Relaxed structures from a DFT study of interstitial O in amorphous In-Ga oxide (In:Ga = 1:2)

They can include metastable forms and reference structures, such as a clean host or a free molecule. Learned potentials proposed many of the starting structures, and made any amorphous part.

A periodic cell (Ga48In24O109, charge -2), relaxed in HSE06:
181
Lattice="13.1035 0 0 0 13.1035 0 0 0 13.1035" pbc="T T T"
O 3.125 10 0.049
O 3.062 12.859 0.03
Ga 4.536 6.134 0.284
O 0.73 8.228 0.441
In 9.359 10.401 0.362
O 6.45 6.549 0.832
O 8.606 8.447 0.778
O 0.583 11.16 0.853
O 10.643 0.829 0.959
O 8.437 2.871 1.029
O 5.982 9.48 0.982
Ga 3.181 1.268 1.098
O 5.944 3.514 1.134
O 3.646 7.773 1.238
In 7.737 4.888 1.278
O 9.681 5.969 1.324
Ga 11.714 5.256 1.422
In 6.827 1.616 1.538
O 11.401 3.44 1.504
Ga 4.234 9.53 1.488
O 11.039 9.693 1.587
Ga 6.976 8.107 1.689
Ga 9.996 2.379 1.8
O 9.353 11.765 1.869
Ga 0.007 2.623 2.011
O 4.258 5.354 1.971
O 1.658 1.746 2.108
Ga 0.536 7.734 2.226
O 12.037 6.844 2.3
In 10.156 7.869 2.275
O 0.269 4.437 2.475
In 11.162 12.572 2.545
O 6.941 12.952 2.547
O 4.166 0.917 2.58
Ga 5.217 3.897 2.815
In 1.378 10.979 2.789
O 3.378 10.213 2.92
Ga 3.642 6.763 2.988
O 12.161 1.297 3.218
O 1.788 6.724 3.157
O 7.782 7.782 3.276
O 0.444 9.188 3.296
Ga 8.268 11.992 3.337
O 6.881 4.927 3.388
O 4.938 8.119 3.473
O 9.446 2.478 3.553
Ga 2.776 1.526 3.745
O 6.4 2.392 3.679
O 3.678 3.283 3.698
O 12.622 11.701 3.704
Ga 0.725 5.375 3.942
O 2.036 12.635 3.86
In 5.628 0.367 4.085
O 7.559 10.463 4.086
O 10.198 8.708 4.197
O 9.784 12.611 4.311
In 6.293 6.702 4.478
Ga 4.396 9.626 4.502
O 4.308 5.936 4.622
In 12.038 9.6 4.632
In 7.963 3.474 4.719
Ga 0.333 0.014 4.82
Ga 8.439 8.93 4.792
O 4.996 11.444 4.788
In 10.834 1.896 4.932
O 1.387 1.672 4.993
O 9.802 5.151 5.139
O 12.68 6.305 5.052
O 12.19 3.549 5.176
Ga 3.588 4.352 5.189
O 3.999 0.889 5.322
O 1.739 4.556 5.3
O 7.209 12.857 5.431
O 2.926 9.822 5.652
In 3.049 12.003 5.651
O 7.749 7.456 5.812
O 5.764 9.205 5.835
Ga 6.622 11.028 5.781
Ga 0.731 3.098 5.864
Ga 9.792 11.675 5.923
O 12.144 0.763 6.074
Ga 11.448 5.016 6.059
O 11.387 10.916 6.058
O 1.005 12.039 6.225
O 8.944 2.191 6.254
O 8.636 10.198 6.331
O 7.309 4.802 6.371
Ga 8.76 6.005 6.351
O 13.009 8.918 6.39
O 4.57 3.622 6.489
Ga 0.297 7.165 6.565
Ga 4.549 1.829 6.808
Ga 7.829 0.694 6.976
O 2.108 7.397 7.101
O 5.13 6.545 7.307
Ga 2.597 9.201 7.317
O 9.295 12.655 7.324
Ga 5.787 8.345 7.449
O 10.787 3.976 7.538
O 12.561 5.837 7.532
In 12.889 10.896 7.453
O 6.099 1.245 7.568
O 3.581 11.999 7.633
O 0.535 2.816 7.664
O 6.62 11.222 7.668
Ga 12.685 1.248 7.801
O 9.688 6.369 7.835
Ga 6.244 5.082 7.864
Ga 3.371 6.349 7.943
O 3.249 1.647 8.139
Ga 9.656 2.617 8.117
O 2.531 4.746 8.125
Ga 8.26 10.267 8.234
O 4.17 8.934 8.336
O 7.213 8.719 8.507
O 1.411 10.001 8.501
O 11.085 1.461 8.616
Ga 2.603 0.031 8.743
O 0.695 0.032 8.759
O 8.366 1.398 8.759
In 0.537 4.609 8.868
O 5.594 3.807 8.953
In 5.097 11.428 9.027
Ga 10.529 5.055 9.066
O 9.816 9.213 9.053
O 11.68 11.361 9.12
O 7.134 6.024 9.224
In 3.599 3.341 9.279
In 8.745 7.46 9.345
In 10.109 12.91 9.351
In 6.532 1.955 9.607
O 9.189 3.829 9.571
O 3.675 6.622 9.746
O 8.651 11.405 9.664
O 12.054 4.191 10.122
O 3.486 12.287 10.136
O 0.766 6.366 10.181
Ga 10.966 10.032 10.2
Ga 4.17 8.427 10.272
Ga 1.116 9.755 10.273
O 10.359 6.386 10.362
O 6.2 12.891 10.389
O 5.25 9.959 10.52
O 4.628 2.169 10.72
O 2.128 4.014 10.684
Ga 0.377 13.092 10.653
O 12.58 9.039 10.763
O 1.725 1.177 10.933
Ga 2.386 5.883 10.88
O 2.435 8.711 10.995
O 11.789 0.314 11.107
Ga 7.772 12.208 11.064
In 6.547 5.991 11.169
In 12.176 6.853 11.249
O 1.029 11.379 11.223
O 9.102 0.331 11.317
O 7.101 2.907 11.407
Ga 8.782 3.591 11.364
O 7.98 7.739 11.378
In 4.422 0.27 11.581
O 5.177 7.611 11.719
Ga 12.014 3.687 11.918
O 10.767 10.653 11.942
Ga 1.818 2.667 11.976
O 10.363 2.821 12.008
In 6.534 9.232 11.979
O 5.068 4.868 12.064
Ga 10.539 0.953 12.242
O 8.353 5.244 12.232
O 7.663 10.925 12.349
Ga 5.303 3.012 12.396
O 2.758 6.356 12.563
Ga 9.29 6.972 12.588
O 10.92 7.834 12.59
O 12.153 5.329 12.732
Ga 2.003 11.428 12.817
O 0.212 2.75 12.861
Ga 2.459 8.193 12.86
O 3.327 2.671 13.029
In 12.28 9.626 13.049
O 5.574 1.185 13.056

A periodic cell (Ga48In24O108), relaxed in r2SCAN:
180
Lattice="13.1035 0 0 0 13.1035 0 0 0 13.1035" pbc="T T T"
O 3.14 9.991 0.001
O 3.047 12.865 0.036
O 5.371 1.173 0.091
Ga 4.53 6.142 0.281
In 9.257 10.425 0.271
O 0.707 8.286 0.399
O 0.583 11.185 0.848
O 6.449 6.566 0.863
O 8.564 8.535 0.883
Ga 3.335 1.289 1.05
O 5.958 9.503 1.031
O 10.805 0.732 1.116
O 8.545 2.85 1.111
O 5.983 3.505 1.16
O 3.667 7.766 1.194
In 7.737 4.905 1.336
O 9.718 5.937 1.31
In 6.875 1.61 1.532
Ga 11.655 5.316 1.486
Ga 4.194 9.548 1.488
O 11.056 10.001 1.542
Ga 0.387 3.052 1.616
O 11.568 3.412 1.693
Ga 6.939 8.124 1.772
O 9.084 11.755 1.827
Ga 10.122 2.322 1.883
O 4.246 5.34 1.978
O 1.668 1.829 2.05
In 10.189 7.975 2.107
Ga 0.532 7.904 2.215
O 12.034 6.969 2.29
O 0.397 4.749 2.35
In 11.033 12.03 2.422
O 4.129 0.945 2.624
O 6.858 12.955 2.564
Ga 5.213 3.892 2.845
In 1.303 11.104 2.825
O 3.268 10.169 2.913
Ga 3.657 6.786 2.965
O 1.827 6.956 3.158
O 0.243 9.354 3.303
O 6.876 4.923 3.432
O 7.68 7.746 3.381
Ga 8.174 12.028 3.421
O 12.734 12.421 3.393
O 4.924 8.125 3.476
O 9.535 2.339 3.641
Ga 2.727 1.554 3.729
O 6.409 2.407 3.701
O 3.654 3.298 3.74
Ga 0.776 5.606 3.917
O 2.126 12.658 3.929
In 5.581 0.425 4.101
O 10.134 8.608 4.111
O 7.577 10.449 4.197
O 9.828 12.531 4.297
Ga 4.324 9.599 4.484
O 4.237 5.948 4.648
In 6.239 6.671 4.564
In 7.977 3.472 4.744
O 4.97 11.424 4.731
Ga 8.419 8.857 4.82
Ga 0.415 0.008 4.928
O 1.266 1.732 4.893
In 12.027 8.895 4.866
O 12.802 6.697 4.96
In 10.507 1.508 5.238
O 11.995 3.392 5.197
Ga 3.524 4.36 5.231
O 9.74 5.15 5.226
O 1.637 4.608 5.257
O 3.965 0.92 5.358
O 7.206 12.844 5.376
O 2.872 9.796 5.659
O 11.639 10.825 5.694
Ga 6.542 11.023 5.744
In 3.105 11.987 5.672
Ga 0.603 3.142 5.806
O 5.717 9.221 5.863
Ga 9.968 11.472 5.881
O 7.695 7.444 5.954
O 12.145 0.658 6.115
Ga 11.277 4.76 6.191
O 1.074 12.057 6.307
O 8.817 2.137 6.361
O 7.302 4.761 6.42
O 8.883 10.022 6.377
Ga 8.721 5.994 6.486
O 4.536 3.648 6.55
Ga 0.365 7.036 6.686
Ga 4.557 1.831 6.831
O 12.808 8.725 6.789
Ga 7.793 0.495 7.035
O 2.141 7.395 7.141
O 9.469 12.64 7.178
O 5.141 6.511 7.28
O 12.592 5.579 7.356
Ga 5.84 8.288 7.435
Ga 2.665 9.204 7.357
In 12.89 10.818 7.387
O 6.107 1.225 7.589
O 0.517 2.78 7.621
O 6.754 11.325 7.61
O 3.679 11.948 7.634
O 10.625 3.903 7.696
Ga 12.712 1.201 7.833
Ga 6.212 5.032 7.881
Ga 3.39 6.302 7.932
O 9.687 6.304 7.991
O 2.501 4.721 8.076
O 3.248 1.596 8.15
Ga 8.336 10.242 8.194
Ga 9.567 2.51 8.253
O 4.232 8.926 8.348
O 7.197 8.777 8.545
O 1.473 10.053 8.495
O 11.102 1.436 8.645
Ga 2.635 13.055 8.729
O 0.721 0.009 8.796
O 8.364 1.192 8.829
In 0.511 4.516 8.889
O 5.62 3.78 9.031
In 5.16 11.342 9.021
O 9.834 9.157 9.055
O 11.696 11.314 9.052
In 3.599 3.323 9.247
O 7.103 6.032 9.22
Ga 10.383 4.971 9.258
In 8.682 7.481 9.403
In 10.182 12.867 9.39
In 6.515 1.897 9.644
O 8.698 11.405 9.622
O 9.096 3.686 9.748
O 3.689 6.577 9.735
O 11.974 4.177 10.136
O 0.704 6.333 10.148
O 3.477 12.19 10.137
Ga 1.14 9.746 10.247
Ga 10.98 10.007 10.162
Ga 4.183 8.393 10.268
O 6.199 12.863 10.381
O 2.092 4.015 10.615
O 10.277 6.353 10.6
O 5.253 9.919 10.552
Ga 0.407 13.064 10.678
O 4.576 2.139 10.753
O 12.583 9.029 10.759
Ga 2.355 5.899 10.852
O 1.752 1.147 10.976
O 2.423 8.649 10.96
Ga 7.795 12.2 11.023
O 11.812 0.283 11.142
In 6.539 5.936 11.183
O 0.992 11.333 11.253
O 9.136 0.277 11.431
In 12.214 6.914 11.352
O 7.979 7.675 11.45
O 7.06 2.7 11.547
In 4.416 0.198 11.568
Ga 8.735 3.402 11.568
O 5.147 7.556 11.738
Ga 1.906 2.678 11.913
Ga 11.959 3.71 11.922
O 10.73 10.679 11.878
In 6.492 9.17 12.05
O 5.05 4.843 12.077
O 10.401 2.729 12.15
O 8.313 5.123 12.275
O 7.582 10.909 12.275
Ga 10.599 0.839 12.375
Ga 5.25 2.999 12.434
Ga 9.4 6.787 12.435
O 2.704 6.324 12.556
O 10.903 7.889 12.736
O 0.302 2.915 12.813
O 12.055 5.333 12.772
Ga 2.458 8.18 12.84
Ga 2.017 11.422 12.826
In 12.316 9.77 12.98
O 3.307 2.796 13.077
